Computed properties of Ca2Al3GaTe8 (C2)

Ca2Al3GaTe8 was built from MgGa2Te4 (I-4; itself a constructed crystal) by replacing 75% of the Ga by Al in an ordered pattern, then replacing Mg by Ca.

How was it computed?
r2SCAN: meta-GGA DFT (VASP), gave the structure
HSE06: hybrid DFT (VASP), at the r2SCAN geometry
PBEsol: plane-wave DFT (GPAW), relaxed for itself

Computing times, on virtual CPUs of a shared Intel Xeon server
Method | k-points | One run
r2SCAN (VASP) | 4×4×3 | not given
r2SCAN (GPAW) | 4×4×3 | 25 min on 8 CPUs
PBEsol (GPAW) | 4×4×3 | 7 min on 2 CPUs
LAK (VASP) | 4×4×3 | not given
TASK (GPAW) | 4×4×3 | 9.9 min on 6 CPUs
PBEsol0 (VASP) | 2×2×2 | not given
HSE06 (VASP) | 2×2×2 | not given
One run is the wall time to compute the 14-atom cell from scratch, at fixed geometry with those k-points, plus any analysis of its bands, orbitals and charges, which differs between methods.

The cell's proportions changed by 54% as it relaxed. Spin-orbit coupling is left out of the properties listed below, though the crystal holds Te.

Where are the atoms?
The crystal is monoclinic, C2 (No. 5), with a = 10.050 Å, b = 9.599 Å, c = 10.039 Å, β = 90.0°. Its sites are Ca 4c (0.2501, 0.251, 0.2483); Al 4c (0.2496, 0.250, 0.7493), 2b (0, 0.500, 1/2); Ga 2a (0, 0.000, 0); Te 4c (0.0312, 0.398, 0.7406), 4c (0.0321, 0.898, 0.2413), 4c (0.2586, 0.601, 0.0328), 4c (0.2598, 0.103, 0.5302).

What does the calculation predict?
Band gap (eV): r2SCAN gives 2.31, HSE06 gives 2.79, PBEsol gives 1.74
Formation energy (eV/atom): r2SCAN gives −0.862, PBEsol gives −0.666
Volume per atom (Å³): r2SCAN gives 34.59, PBEsol gives 31.96
Harmonic-mean electron mass (m_e): r2SCAN gives 2.037, PBEsol gives 0.497
Harmonic-mean hole mass (m_e): r2SCAN gives 0.92

In r2SCAN the gap is indirect; the valence edge is mainly Te p; the conduction edge is mainly Ga s and Te p.

What is known of its stability?
At 0 K, the machine-learned potential PET-OMAD-S finds a vibration that is very soft or unstable.